Relaxed structures from a DFT study of O on As's site at the intrinsic stacking fault on (111) in AlAs (F-43m)

They can include metastable forms and reference structures, such as a clean host or a free molecule. Learned potentials proposed many of the starting structures, and made any amorphous part.

A guest at one site (Al96As95O, charge +1), relaxed in r2SCAN:
192
Lattice="12.0466 -6.9551 0 0 13.9102 0 0 0 26.2534" pbc="T T T"
As 6.023 -3.478 2.439
As 10.038 -3.477 2.438
As -0.001 -0.001 2.44
As 4.017 -0.001 2.44
As 8.032 0.001 2.439
As 2.008 3.479 2.44
As 6.025 3.478 2.438
As 10.04 3.477 2.439
As 0 6.955 2.439
As 4.017 6.955 2.439
As 8.031 6.956 2.439
As 2.008 10.432 2.438
Al 8.03 -4.636 3.254
Al 2.008 -1.158 3.252
Al 6.026 -1.16 3.253
Al 10.038 -1.158 3.254
Al 0.001 2.318 3.252
Al 4.016 2.318 3.252
Al 8.033 2.319 3.254
Al 2.008 5.798 3.252
Al 6.025 5.797 3.254
Al 10.038 5.795 3.252
Al 0.001 9.272 3.254
Al 4.016 9.272 3.254
As 8.027 -4.633 5.718
As 2.008 -1.16 5.72
As 6.024 -1.159 5.715
As 10.034 -1.156 5.718
As 0 2.319 5.72
As 4.017 2.319 5.72
As 8.037 2.322 5.718
As 2.008 5.797 5.715
As 6.029 5.799 5.718
As 10.039 5.796 5.715
As 0.001 9.268 5.718
As 4.016 9.268 5.718
Al 8.029 -2.317 6.537
Al 12.044 -2.313 6.522
Al 2.008 1.159 6.525
Al 6.03 1.16 6.522
Al 10.039 1.159 6.54
Al 4.02 4.642 6.522
Al 8.034 4.638 6.537
Al 12.045 4.631 6.521
Al 2.008 8.111 6.537
Al 6.024 8.114 6.54
Al 10.033 8.115 6.522
Al 4.019 11.586 6.522
As 10.025 -5.788 8.984
As 8.023 -2.313 9.004
As 12.033 -2.31 8.984
As 2.008 1.159 9.019
As 6.039 1.167 8.984
As 10.039 1.159 9.008
As 4.03 4.646 8.984
As 8.04 4.642 9.004
As 2.008 8.104 9.004
As 6.024 8.114 9.008
As 0 11.575 8.984
As 4.016 11.575 8.984
Al 10.032 -3.473 9.812
Al 4.05 -0.019 9.771
Al 8.032 0.003 9.834
Al 12.044 -0.001 9.834
Al 2.008 3.517 9.771
Al 6.032 3.482 9.812
Al 10.042 3.475 9.834
Al 12.013 6.936 9.771
Al 4.019 6.954 9.834
Al 8.031 6.959 9.834
Al 2.008 10.424 9.812
Al 6.021 10.43 9.834
As 10.016 -3.465 12.281
As 4.075 -0.034 12.262
As 8.019 0.015 12.31
As 12.041 -0.018 12.31
As 2.008 3.546 12.262
As 6.046 3.491 12.281
As 10.058 3.481 12.31
As 4.022 6.937 12.31
As 11.987 6.921 12.261
As 8.044 6.97 12.31
As 2.008 10.407 12.281
As 6.005 10.436 12.31
Al 2.008 1.159 12.384
Al 10.035 -5.755 13.143
Al 8.01 -2.306 13.127
Al 12.009 -2.335 13.143
Al 6.028 1.2 13.143
Al 10.039 1.159 13.138
Al 4.053 4.62 13.143
Al 8.052 4.649 13.127
Al 2.008 8.09 13.127
Al 6.023 8.114 13.138
Al 0.034 11.568 13.143
Al 3.982 11.568 13.143
As 10.208 -5.794 15.602
As 8.017 -2.31 15.589
As 3.93 -2.173 15.602
As 5.855 1.161 15.602
As 10.039 1.159 15.602
As 0.083 4.49 15.602
As 3.933 4.49 15.602
As 8.046 4.645 15.589
As 2.008 8.098 15.589
As 6.024 8.114 15.602
As 0.086 11.737 15.602
O 2.008 1.159 16.161
Al 10.037 -3.476 16.406
Al 5.967 -3.422 16.401
Al 7.955 0.021 16.401
Al 0.35 0.202 16.435
Al 3.666 0.202 16.435
Al 2.008 3.074 16.435
Al 6.026 3.479 16.406
Al 10.096 3.534 16.401
Al 0.02 6.879 16.401
Al 3.996 6.879 16.401
Al 8.108 6.976 16.401
Al 2.008 10.43 16.406
As 10.042 -3.479 18.863
As 0.039 0.023 18.86
As 3.977 0.022 18.86
As 8.019 0.01 18.852
As 12.044 -0.015 18.852
As 2.008 3.433 18.86
As 6.021 3.476 18.863
As 10.053 3.483 18.852
As 4.018 6.94 18.852
As 8.043 6.965 18.852
As 2.008 10.436 18.863
As 6.009 10.438 18.852
Al 8.028 -4.627 19.675
Al 12.044 -4.635 19.721
Al 10.029 -1.161 19.675
Al 6.007 -1.15 19.653
Al 4.019 2.32 19.721
Al 8.035 2.328 19.675
Al 2.008 5.777 19.653
Al 6.033 5.795 19.675
Al 10.055 5.805 19.653
Al 0.007 9.266 19.675
Al 4.009 9.266 19.675
Al 2.008 12.748 19.721
As 8.027 -4.633 22.131
As 6.012 -1.152 22.116
As 10.034 -1.157 22.131
As 8.036 2.322 22.131
As 2.008 5.783 22.116
As 6.029 5.798 22.131
As 10.051 5.803 22.116
As 0.001 9.268 22.131
As 4.015 9.268 22.131
As 12.043 -4.635 22.165
As 4.019 2.321 22.165
As 2.008 12.747 22.165
Al 8.022 -2.313 22.945
Al 8.04 4.642 22.945
Al 2.008 8.104 22.945
Al 12.043 -2.311 22.959
Al 2.008 1.159 22.972
Al 6.032 1.159 22.959
Al 10.039 1.159 22.955
Al 4.019 4.644 22.959
Al 12.043 4.63 22.959
Al 6.024 8.114 22.955
Al 10.031 8.114 22.959
Al 4.02 11.585 22.959
As 4.018 -2.321 25.416
As 8.028 -2.316 25.407
As 2.008 1.159 25.426
As 6.027 1.158 25.416
As 10.039 1.159 25.413
As 0 4.64 25.416
As 4.017 4.64 25.416
As 8.035 4.639 25.407
As 12.045 4.635 25.416
As 2.008 8.111 25.407
As 6.024 8.114 25.413
As 10.036 8.113 25.416
Al 6.025 -3.479 26.232
Al 10.037 -3.476 26.228
Al 4.019 -0.001 26.233
Al 8.033 -0.001 26.232
Al 2.008 3.481 26.233
Al 6.027 3.479 26.228
Al 10.038 3.477 26.232
Al 0 6.957 26.232
Al 4.016 6.957 26.232
Al 8.03 6.954 26.232
Al 12.045 6.954 26.233
Al 2.008 10.43 26.228

A guest at one site (Al96As95O, charge +1), relaxed in r2SCAN:
192
Lattice="12.0466 -6.9551 0 0 13.9102 0 0 0 26.2534" pbc="T T T"
As 6.028 -3.476 2.448
As 10.038 -3.473 2.436
As 0.001 0.003 2.441
As 4.015 0.001 2.445
As 8.032 0 2.446
As 2.006 3.48 2.445
As 6.02 3.478 2.445
As 10.04 3.481 2.449
As 0.002 6.962 2.448
As 4.014 6.959 2.446
As 8.033 6.957 2.449
As 2.01 10.433 2.436
Al 8.039 -4.635 3.271
Al 12.045 -4.633 3.263
Al 2.008 -1.159 3.263
Al 6.024 -1.157 3.266
Al 10.044 -1.157 3.267
Al 4.014 2.32 3.266
Al 8.03 2.32 3.265
Al 2.008 5.799 3.266
Al 6.022 5.798 3.265
Al 10.043 5.801 3.268
Al 0.003 9.283 3.271
Al 4.018 9.28 3.267
As 8.054 -4.636 5.739
As 2.016 -1.152 5.731
As 6.033 -1.154 5.729
As 10.055 -1.154 5.733
As 0.009 2.325 5.731
As 4.022 2.324 5.731
As 8.036 2.322 5.73
As 2.015 5.805 5.729
As 6.027 5.802 5.73
As 10.051 5.805 5.732
As 0.01 9.296 5.739
As 4.026 9.289 5.733
Al 8.044 -2.313 6.543
Al 2.015 1.166 6.546
Al 10.051 1.169 6.541
Al 8.041 4.645 6.537
Al 2.017 8.126 6.543
Al 6.036 8.124 6.541
Al 10.064 -5.796 6.572
Al 4.025 -2.302 6.559
Al 6.027 1.162 6.551
Al 0.017 4.64 6.559
Al 4.018 4.642 6.551
Al 0.01 11.617 6.572
As 4.026 -2.288 9.032
As 8.049 -2.309 9.005
As 2.027 1.173 9.018
As 6.03 1.165 9.019
As 10.061 1.173 9.003
As 0.03 4.634 9.032
As 4.022 4.643 9.019
As 8.052 4.651 8.997
As 2.023 8.128 9.005
As 6.044 8.13 9.003
As 10.086 -5.8 9.051
As 0.018 11.638 9.051
Al 6.036 -3.461 9.827
Al 10.053 -3.47 9.832
Al 8.051 0.012 9.817
Al 6.046 3.493 9.811
Al 10.057 3.493 9.825
Al 0.019 6.961 9.827
Al 4.034 6.97 9.817
Al 8.051 6.967 9.825
Al 2.02 10.444 9.833
Al 0.065 0.04 9.942
Al 4.015 0.033 9.875
Al 2.035 3.464 9.875
As 6.033 -3.453 12.299
As 10.051 -3.473 12.302
As 8.066 0.012 12.284
As 6.052 3.497 12.273
As 10.059 3.498 12.296
As 0.024 6.955 12.299
As 4.041 6.982 12.284
As 8.057 6.966 12.296
As 2.016 10.444 12.302
As 4.028 0.042 12.376
As 2.048 3.47 12.376
As 0.152 0.09 12.48
Al 10.072 -5.797 13.1
Al 4.018 -2.304 13.121
Al 8.045 -2.302 13.113
Al 6.076 1.187 13.103
Al 10.067 1.168 13.11
Al 0.012 4.635 13.121
Al 8.048 4.649 13.11
Al 4.064 4.672 13.103
Al 2.026 8.121 13.113
Al 6.043 8.138 13.11
Al 0.014 11.625 13.1
Al 2.186 1.264 13.487
O 2.512 1.453 15.375
As 8.024 -2.321 15.58
As 3.93 -2.157 15.576
As 10.05 1.09 15.578
As 6.017 1.197 15.563
As 0.095 4.485 15.576
As 4.043 4.616 15.563
As 12.042 4.567 15.574
As 8.054 4.652 15.581
As 2 8.113 15.58
As 9.974 8.149 15.574
As 5.967 8.162 15.578
Al 3.823 0.29 16.186
Al 2.161 3.169 16.186
Al 10.046 -3.451 16.426
Al 5.962 -3.398 16.392
Al 8.002 -0.01 16.403
Al 10.012 3.406 16.415
Al 6.056 3.499 16.403
Al 0.036 6.865 16.392
Al 3.99 6.938 16.403
Al 7.954 6.971 16.415
Al 2.033 10.429 16.426
Al 11.556 6.674 16.59
As 3.923 0.053 18.696
As 2.005 3.374 18.696
As 12.029 -0.036 18.842
As 5.981 10.439 18.842
As 10.011 -3.478 18.868
As 7.998 -0.003 18.852
As 6.006 3.47 18.859
As 10.02 3.452 18.866
As 3.994 6.931 18.852
As 12.016 6.94 18.915
As 7.997 6.956 18.866
As 1.991 10.412 18.868
Al 5.946 -1.132 19.598
Al 1.991 5.719 19.598
Al 12.033 -4.615 19.658
Al 10.008 -1.16 19.685
Al 3.989 2.306 19.669
Al 8.002 2.307 19.692
Al 12.033 2.285 19.679
Al 5.997 5.78 19.692
Al 9.975 5.761 19.713
Al 3.997 9.25 19.685
Al 7.993 9.281 19.679
Al 2.017 12.732 19.658
As 12.038 -4.642 22.115
As 10.018 -1.162 22.136
As 5.977 -1.149 22.075
As 3.999 2.311 22.123
As 8.015 2.31 22.144
As 12.034 2.3 22.132
As 1.992 5.755 22.075
As 6.006 5.789 22.144
As 4.001 9.261 22.136
As 8.007 9.275 22.132
As 1.997 12.75 22.115
As 10.019 5.787 22.156
Al 7.992 -2.307 22.931
Al 12.032 -2.325 22.948
Al 12.041 4.623 22.948
Al 1.996 8.079 22.931
Al 10.023 8.12 22.948
Al 4 11.586 22.948
Al 1.997 1.155 22.953
Al 6.002 1.15 22.952
Al 10.024 1.153 22.966
Al 3.995 4.627 22.952
Al 8.008 4.626 22.973
Al 6.008 8.108 22.966
As 8.013 -2.314 25.396
As 12.039 -2.32 25.408
As 1.999 1.157 25.41
As 6.012 1.154 25.411
As 10.031 1.157 25.422
As 4.004 4.633 25.411
As 8.022 4.634 25.427
As 12.042 4.633 25.408
As 2 8.099 25.396
As 6.016 8.112 25.422
As 10.031 8.115 25.408
As 4.008 11.589 25.408
Al 10.025 -3.473 26.225
Al 4.006 -0.004 26.237
Al 8.021 -0.002 26.238
Al 12.041 -0.002 26.238
Al 1.998 3.475 26.237
Al 6.011 3.473 26.237
Al 10.035 3.476 26.241
Al 4.007 6.951 26.238
Al 8.026 6.956 26.241
Al 12.04 6.953 26.233
Al 2.003 10.422 26.225
Al 6.017 10.433 26.238

A guest at one site (Al96As95O, charge +1), relaxed in r2SCAN:
192
Lattice="12.0466 -6.9551 0 0 13.9102 0 0 0 26.2534" pbc="T T T"
As 10.04 -3.478 2.448
As -0.001 0 2.448
As 4.013 0.002 2.445
As 2.008 3.478 2.448
As 6.022 3.481 2.44
As 0 6.958 2.45
As 8.028 6.954 2.45
As 2.004 10.432 2.44
As 6.021 -3.475 2.452
As 8.028 0.001 2.452
As 10.032 3.478 2.451
As 4.012 6.961 2.451
Al 8.03 -4.637 3.269
Al 6.018 -1.156 3.271
Al 10.039 -1.158 3.269
Al 0 2.319 3.27
Al 4.016 2.321 3.267
Al 8.022 2.319 3.275
Al 12.043 2.324 3.27
Al 2.006 5.798 3.269
Al 6.017 5.797 3.27
Al 10.037 5.797 3.269
Al 4.011 9.282 3.275
Al 2.006 12.75 3.267
As 8.025 -4.634 5.733
As 12.038 -4.632 5.734
As 1.997 -1.153 5.734
As 6.01 -1.151 5.736
As 10.034 -1.155 5.733
As 4.005 2.324 5.734
As 8.006 2.318 5.742
As 12.035 2.333 5.736
As 1.999 5.804 5.733
As 6.005 5.799 5.736
As 10.027 5.799 5.733
As 4.003 9.295 5.742
Al 8.02 -2.312 6.54
Al 1.998 1.165 6.55
Al 10.025 1.167 6.544
Al 8.016 4.641 6.546
Al 1.997 8.125 6.546
Al 6.009 8.123 6.544
Al 4.004 -2.294 6.575
Al 12.043 -2.314 6.554
Al 5.997 1.158 6.575
Al 3.997 4.639 6.563
Al 12.035 4.652 6.563
Al 10.033 8.116 6.554
As 10.03 -5.791 9.022
As 8.009 -2.305 9
As 12.038 -2.313 9.022
As 1.986 1.172 9.021
As 10.017 1.174 9.006
As 3.984 4.633 9.035
As 8.012 4.645 9.008
As 12.034 4.666 9.035
As 1.991 8.127 9.008
As 6 8.127 9.006
As 3.995 -2.273 9.054
As 5.974 1.154 9.054
Al 6.003 -3.464 9.828
Al 10.014 -3.463 9.814
Al 8.009 0.011 9.828
Al 12.026 0.013 9.82
Al 6.007 3.484 9.836
Al 10.025 3.493 9.83
Al 3.995 6.96 9.83
Al 8.009 6.966 9.82
Al 1.994 10.443 9.836
Al 12.045 -6.923 9.878
Al 3.949 0.039 9.945
Al 1.979 3.463 9.878
As 6.001 -3.459 12.3
As 10.008 -3.46 12.277
As 8.004 0.01 12.3
As 12.019 0.027 12.288
As 6.01 3.481 12.306
As 10.027 3.501 12.302
As 3.989 6.954 12.302
As 7.994 6.966 12.288
As 1.998 10.443 12.306
As 12.032 -6.914 12.38
As 1.965 3.469 12.38
As 3.862 0.089 12.484
Al 4 -2.287 13.103
Al 8.012 -2.307 13.113
Al 11.996 -2.284 13.106
Al 5.988 1.157 13.103
Al 10.017 1.182 13.113
Al 4.001 4.634 13.124
Al 8.016 4.651 13.116
Al 12.042 4.65 13.124
Al 1.987 8.12 13.116
Al 5.993 8.122 13.113
Al 9.983 8.141 13.106
Al 1.827 1.264 13.49
O 1.5 1.452 15.378
As 10.043 -5.759 15.566
As 8.006 -2.304 15.585
As 12.017 -2.34 15.566
As 6.087 1.193 15.578
As 10.094 1.206 15.581
As 3.918 4.484 15.58
As 8.036 4.633 15.583
As 6.011 8.043 15.581
As 2.014 8.112 15.583
As 4.018 11.52 15.578
As 0.084 11.753 15.58
Al 0.191 0.29 16.189
Al 1.852 3.168 16.189
Al 10.005 -3.458 16.407
Al 8.107 0.015 16.419
Al 6.014 3.504 16.43
Al 10.099 3.556 16.396
Al 0.024 6.937 16.407
Al 3.978 6.864 16.396
Al 8.059 6.943 16.407
Al 1.981 10.428 16.43
Al 6.049 10.36 16.419
Al 4.505 -0.283 16.593
As 0.091 0.052 18.699
As 2.008 3.373 18.699
As 10.079 3.483 18.846
As 4.031 6.918 18.846
As 10.054 -3.486 18.863
As 4.045 -0.017 18.918
As 8.064 -0.001 18.87
As 6.05 3.476 18.872
As 0.019 6.93 18.856
As 8.062 6.951 18.856
As 2.023 10.411 18.872
As 6.04 10.405 18.87
Al 2.023 5.717 19.601
Al 10.115 5.822 19.601
Al 8.059 -4.649 19.695
Al 6.086 -1.195 19.717
Al 10.064 -1.177 19.695
Al 0.025 2.304 19.672
Al 4.028 2.339 19.661
Al 8.068 2.325 19.683
Al 6.053 5.794 19.688
Al 0.016 9.249 19.688
Al 4.028 9.239 19.683
Al 1.996 12.731 19.662
As 8.046 -4.646 22.148
As 2.017 -1.161 22.119
As 10.054 -1.167 22.148
As 0.015 2.31 22.127
As 4.022 2.311 22.119
As 8.053 2.319 22.135
As 2.022 5.753 22.079
As 6.042 5.792 22.14
As 10.083 5.805 22.079
As 0.013 9.259 22.14
As 4.026 9.254 22.135
As 6.041 -1.17 22.159
Al 8.069 4.646 22.935
Al 2.018 8.077 22.935
Al 10.058 -5.806 22.956
Al 8.053 -2.331 22.976
Al 2.017 1.154 22.956
Al 6.038 1.163 22.952
Al 10.052 1.151 22.969
Al 0.019 4.625 22.956
Al 4.029 4.629 22.952
Al 6.037 8.107 22.969
Al 0.014 11.585 22.952
Al 4.02 11.577 22.952
As 10.049 -5.802 25.415
As 8.038 -2.322 25.43
As 2.015 1.155 25.414
As 6.029 1.159 25.411
As 10.045 1.156 25.425
As 0.01 4.632 25.415
As 4.022 4.634 25.411
As 8.048 4.64 25.399
As 2.013 8.098 25.399
As 6.029 8.111 25.425
As 0.006 11.588 25.411
As 4.019 11.587 25.411
Al 6.026 -3.48 26.244
Al 10.049 -3.483 26.241
Al 0.008 -0.005 26.24
Al 4.021 -0.003 26.236
Al 8.035 -0.001 26.244
Al 2.016 3.474 26.24
Al 6.035 3.481 26.228
Al 10.044 3.476 26.242
Al 0.007 6.95 26.241
Al 4.019 6.951 26.242
Al 8.039 6.952 26.241
Al 2.011 10.421 26.228

A guest at one site (Al96As95O, charge +1), relaxed in r2SCAN:
192
Lattice="12.0466 -6.9551 0 0 13.9102 0 0 0 26.2534" pbc="T T T"
As 6.028 -3.482 2.446
As 10.023 -3.468 2.436
As 4.023 -0.004 2.425
As 8.037 -0.002 2.446
As 2.008 3.486 2.425
As 6.039 3.487 2.436
As 10.034 3.474 2.446
As -0.001 6.962 2.446
As 4.017 6.962 2.446
As 8.025 6.953 2.446
As 12.04 6.951 2.425
As 2.008 10.415 2.436
Al 12.035 -4.63 3.197
Al 4.028 2.326 3.197
Al 2.008 12.737 3.196
Al 6.031 -1.163 3.252
Al 10.046 -1.155 3.272
Al 8.031 2.31 3.272
Al 12.04 2.323 3.272
Al 2.008 5.804 3.252
Al 6.016 5.8 3.272
Al 10.032 5.792 3.252
Al 4.023 9.278 3.272
Al 8.032 9.266 3.272
As 12.003 -4.611 5.688
As 6.033 -1.164 5.714
As 10.051 -1.162 5.741
As 4.06 2.344 5.688
As 8.023 2.31 5.741
As 12.044 2.331 5.741
As 2.008 5.806 5.714
As 6.012 5.793 5.741
As 10.03 5.791 5.714
As 4.019 9.286 5.741
As 8.04 9.265 5.741
As 2.008 12.701 5.688
Al 2.008 1.159 5.979
Al 8.038 -2.322 6.548
Al 8.025 4.633 6.548
Al 2.008 8.122 6.548
Al 4.04 -2.307 6.564
Al 6.026 1.133 6.564
Al 10.039 1.159 6.564
Al 12.023 4.648 6.564
Al 0.022 4.652 6.564
Al 3.994 4.652 6.564
Al 6.024 8.114 6.564
Al 10.037 8.088 6.564
As 10.209 -5.795 9.017
As 8.012 -2.307 8.999
As 3.931 -2.173 9.017
As 5.855 1.16 9.017
As 10.04 1.159 9.021
As 0.084 4.49 9.017
As 3.933 4.489 9.017
As 8.051 4.648 8.999
As 2.009 8.092 8.999
As 6.024 8.114 9.021
As 0.087 11.738 9.017
O 2.008 1.16 9.57
Al 10.033 -3.474 9.815
Al 5.967 -3.42 9.827
Al 7.953 0.02 9.827
Al 6.031 3.481 9.815
Al 10.096 3.536 9.827
Al 0.023 6.877 9.827
Al 3.995 6.877 9.827
Al 8.11 6.975 9.828
Al 2.009 10.425 9.815
Al 0.35 0.202 9.866
Al 3.668 0.201 9.866
Al 2.009 3.075 9.866
As 6.008 -3.468 12.285
As 10.027 -3.47 12.279
As 0.045 0.026 12.3
As 3.972 0.025 12.3
As 8.015 0.009 12.285
As 2.008 3.426 12.3
As 6.036 3.485 12.279
As 10.056 3.487 12.285
As 0.001 6.936 12.285
As 4.016 6.936 12.285
As 8.048 6.964 12.285
As 2.008 10.418 12.279
Al 10.053 -5.785 13.108
Al 8.02 -2.312 13.112
Al 12.044 -2.336 13.108
Al 6.01 1.17 13.108
Al 10.039 1.159 13.1
Al 4.019 4.619 13.108
Al 8.043 4.643 13.112
Al 2.008 8.101 13.112
Al 6.024 8.114 13.1
Al 0.017 11.598 13.108
Al 3.999 11.598 13.108
Al 2.008 1.159 13.234
As 10.045 -5.797 15.573
As 4.014 -2.312 15.573
As 8.032 -2.318 15.574
As 6.018 1.158 15.573
As 10.039 1.159 15.566
As 0.005 4.633 15.573
As 4.011 4.633 15.573
As 8.031 4.637 15.574
As 2.008 8.115 15.574
As 6.024 8.114 15.566
As 0.002 11.598 15.573
As 2.008 1.159 15.666
Al 6.022 -3.477 16.391
Al 10.041 -3.479 16.394
Al 4.027 -0.006 16.424
Al 8.031 0.001 16.391
Al 2.008 3.491 16.424
Al 6.021 3.477 16.394
Al 10.04 3.478 16.391
Al 12.036 6.949 16.424
Al 0 6.954 16.391
Al 4.016 6.954 16.391
Al 8.032 6.956 16.391
Al 2.008 10.435 16.394
As 10.039 3.478 18.85
As -0.001 6.955 18.85
As 8.031 6.956 18.85
As 6.023 -3.478 18.85
As 10.038 -3.477 18.852
As 4.021 -0.003 18.875
As 8.031 0.001 18.85
As 2.008 3.484 18.875
As 6.024 3.478 18.852
As 4.016 6.955 18.85
As 12.041 6.952 18.875
As 2.008 10.432 18.852
Al 8.03 -4.637 19.669
Al 12.043 -4.635 19.679
Al 6.03 -1.163 19.679
Al 10.039 -1.158 19.669
Al 4.019 2.321 19.679
Al 8.032 2.318 19.669
Al 2.008 5.804 19.679
Al 6.023 5.797 19.669
Al 10.032 5.793 19.679
Al -0.001 9.273 19.669
Al 4.016 9.273 19.669
Al 2.008 12.748 19.679
As 8.03 -4.636 22.131
As 12.044 -4.635 22.138
As 6.026 -1.16 22.138
As 10.038 -1.158 22.131
As 4.018 2.32 22.138
As 8.032 2.319 22.131
As 2.008 5.799 22.138
As 6.024 5.797 22.131
As 10.036 5.795 22.138
As 0 9.273 22.131
As 4.015 9.273 22.131
As 2.008 12.749 22.138
Al 12.045 -2.315 22.949
Al 2.008 1.16 22.946
Al 6.027 1.159 22.949
Al 10.039 1.16 22.948
Al 4.017 4.64 22.949
Al 12.045 4.634 22.949
Al 6.023 8.115 22.948
Al 10.035 8.115 22.949
Al 4.017 11.589 22.949
Al 8.032 -2.319 22.951
Al 8.03 4.636 22.951
Al 2.008 8.116 22.951
As 8.029 -2.317 25.414
As 12.043 -2.314 25.413
As 2.008 1.16 25.408
As 6.028 1.16 25.413
As 10.039 1.159 25.412
As 4.018 4.641 25.413
As 8.033 4.638 25.414
As 12.044 4.632 25.413
As 2.008 8.112 25.414
As 6.023 8.115 25.412
As 10.034 8.115 25.413
As 4.018 11.587 25.413
Al 10.036 -3.475 26.222
Al 4.018 -0.001 26.212
Al 8.035 0 26.232
Al 12.045 0.004 26.232
Al 2.008 3.481 26.212
Al 6.026 3.48 26.222
Al 10.037 3.475 26.232
Al 4.017 6.959 26.232
Al 8.027 6.955 26.232
Al 12.044 6.954 26.212
Al 2.008 10.429 26.222
Al 6.025 10.43 26.232

A guest at one site (Al96As95O, charge +1), relaxed in r2SCAN:
192
Lattice="12.0466 -6.9551 0 0 13.9102 0 0 0 26.2534" pbc="T T T"
Al 10.066 -3.482 0.022
Al 0.014 0.008 0.002
Al 4.02 0.003 0
Al 2.013 3.48 0
Al 6.024 3.478 0
Al 2.017 10.459 0.022
As 10.056 3.486 2.442
As 8.047 6.966 2.442
As 6.047 -3.471 2.452
As 10.095 -3.49 2.502
As 0.022 0.013 2.476
As 4.031 0.009 2.47
As 8.052 0.002 2.452
As 2.024 3.487 2.47
As 6.029 3.481 2.47
As 0.018 6.972 2.452
As 4.028 6.973 2.452
As 2.025 10.488 2.502
Al 8.056 -4.63 3.268
Al 6.044 -1.153 3.269
Al 10.064 -1.154 3.269
Al 4.017 2.32 3.291
Al 8.052 2.325 3.256
Al 2.023 5.811 3.269
Al 6.039 5.811 3.256
Al 10.052 5.804 3.252
Al 0.019 9.292 3.268
Al 4.033 9.293 3.269
Al 2.027 -1.095 3.356
Al 0.065 2.303 3.356
As 8.065 -4.627 5.733
As 10.065 -1.153 5.731
As 6.037 -1.15 5.73
As 8.072 2.33 5.717
As 2.023 5.803 5.73
As 6.054 5.825 5.717
As 10.051 5.803 5.715
As 0.025 9.298 5.733
As 4.034 9.293 5.731
As 4.044 2.335 5.769
As 2.034 -1.037 5.873
As 0.119 2.28 5.873
Al 10.076 -5.799 6.522
Al 8.049 -2.305 6.534
Al 6.069 1.179 6.523
Al 10.068 1.165 6.543
Al 8.046 4.645 6.533
Al 4.056 4.667 6.523
Al 2.028 8.123 6.534
Al 6.043 8.137 6.543
Al 0.016 11.625 6.522
Al 4.021 -2.304 6.553
Al 0.015 4.635 6.553
Al 2.165 1.25 6.919
O 2.484 1.434 8.82
As 8.025 -2.333 8.993
As 3.935 -2.167 9.002
As 10.042 1.084 9.004
As 6.001 1.18 8.974
As 0.09 4.491 9.002
As 4.022 4.607 8.974
As 8.046 4.645 8.994
As 12.028 4.574 8.989
As 1.992 8.116 8.993
As 9.975 8.129 8.989
As 5.959 8.155 9.004
Al 3.807 0.28 9.626
Al 2.146 3.158 9.626
Al 10.044 -3.47 9.847
Al 5.965 -3.403 9.829
Al 7.991 -0.026 9.828
Al 10.004 3.402 9.841
Al 6.043 3.489 9.802
Al 0.036 6.868 9.83
Al 3.973 6.933 9.828
Al 7.948 6.963 9.841
Al 2.017 10.433 9.847
Al 11.561 6.675 10.031
As 3.93 0.038 12.137
As 1.997 3.385 12.137
As 10.007 -3.489 12.298
As 7.985 -0.013 12.285
As 12.025 -0.033 12.286
As 10.008 3.447 12.3
As 6.014 3.472 12.265
As 3.981 6.922 12.285
As 7.99 6.944 12.3
As 1.982 10.411 12.298
As 5.984 10.431 12.286
As 12.005 6.931 12.364
Al 3.977 -2.287 13.062
Al 7.993 -2.325 13.121
Al 10.006 1.122 13.12
Al 2.007 1.159 13.134
Al 5.959 1.153 13.065
Al 0.008 4.587 13.062
Al 3.978 4.585 13.065
Al 8.005 4.622 13.131
Al 1.983 8.085 13.121
Al 5.974 8.104 13.12
Al 12.017 4.578 13.15
Al 9.973 8.118 13.15
As 12.044 -2.343 15.54
As 5.986 1.141 15.541
As 3.981 4.614 15.541
As 3.993 11.602 15.54
As 8.012 -2.332 15.581
As 1.978 1.142 15.587
As 10.016 1.137 15.581
As 8.006 4.622 15.589
As 12.02 4.617 15.602
As 1.986 8.105 15.581
As 5.993 8.105 15.581
As 10.008 8.101 15.602
Al 10.03 -3.481 16.396
Al 3.995 -0.01 16.405
Al 7.997 -0.011 16.392
Al 12.03 -0.024 16.392
Al 1.989 3.465 16.405
Al 5.988 3.457 16.382
Al 10.01 3.454 16.414
Al 3.989 6.932 16.392
Al 7.997 6.942 16.414
Al 12.018 6.938 16.415
Al 2 10.427 16.396
Al 5.994 10.431 16.392
As 6.005 3.467 18.845
As 10.03 -3.48 18.855
As 4.004 -0.007 18.862
As 8.012 -0.006 18.853
As 12.034 -0.012 18.852
As 1.996 3.471 18.862
As 10.024 3.467 18.868
As 4.001 6.942 18.853
As 8.015 6.947 18.868
As 12.033 6.947 18.869
As 2.001 10.427 18.855
As 6.006 10.428 18.852
Al 12.035 -4.641 19.685
Al 6.012 -1.167 19.688
Al 10.024 -1.163 19.679
Al 4.005 2.312 19.684
Al 8.012 2.31 19.68
Al 12.039 2.309 19.676
Al 1.995 5.79 19.688
Al 6.007 5.784 19.68
Al 10.025 5.788 19.69
Al 4.005 9.263 19.679
Al 8.019 9.272 19.676
Al 1.999 12.743 19.685
As 8.031 -4.638 22.14
As 12.045 -4.636 22.146
As 10.036 -1.16 22.14
As 4.013 2.317 22.145
As 8.024 2.315 22.141
As 6.017 5.791 22.141
As -0.001 9.274 22.14
As 4.013 9.272 22.14
As 2.007 12.75 22.146
As 6.025 -1.164 22.151
As 2.004 5.8 22.151
As 10.035 5.794 22.151
Al 10.039 -5.795 22.967
Al 8.037 -2.323 22.973
Al 12.044 -2.318 22.968
Al 2.007 1.159 22.966
Al 6.02 1.156 22.969
Al 10.037 1.159 22.957
Al 4.011 4.635 22.969
Al 8.025 4.633 22.964
Al 2.006 8.122 22.973
Al 6.023 8.113 22.957
Al 0.001 11.592 22.967
Al 4.015 11.59 22.968
As 10.052 -5.792 25.433
As 4.025 -2.313 25.433
As 8.055 -2.324 25.441
As 2.016 1.164 25.43
As 6.029 1.16 25.434
As 10.046 1.163 25.419
As 0.009 4.643 25.433
As 4.019 4.641 25.434
As 8.031 4.637 25.428
As 2.015 8.138 25.44
As 6.03 8.118 25.419
As 0.01 11.601 25.433
Al 6.037 -3.475 26.243
Al 8.042 0.001 26.242
Al 10.046 3.482 26.234
Al 0.009 6.966 26.243
Al 4.022 6.965 26.242
Al 8.039 6.959 26.234
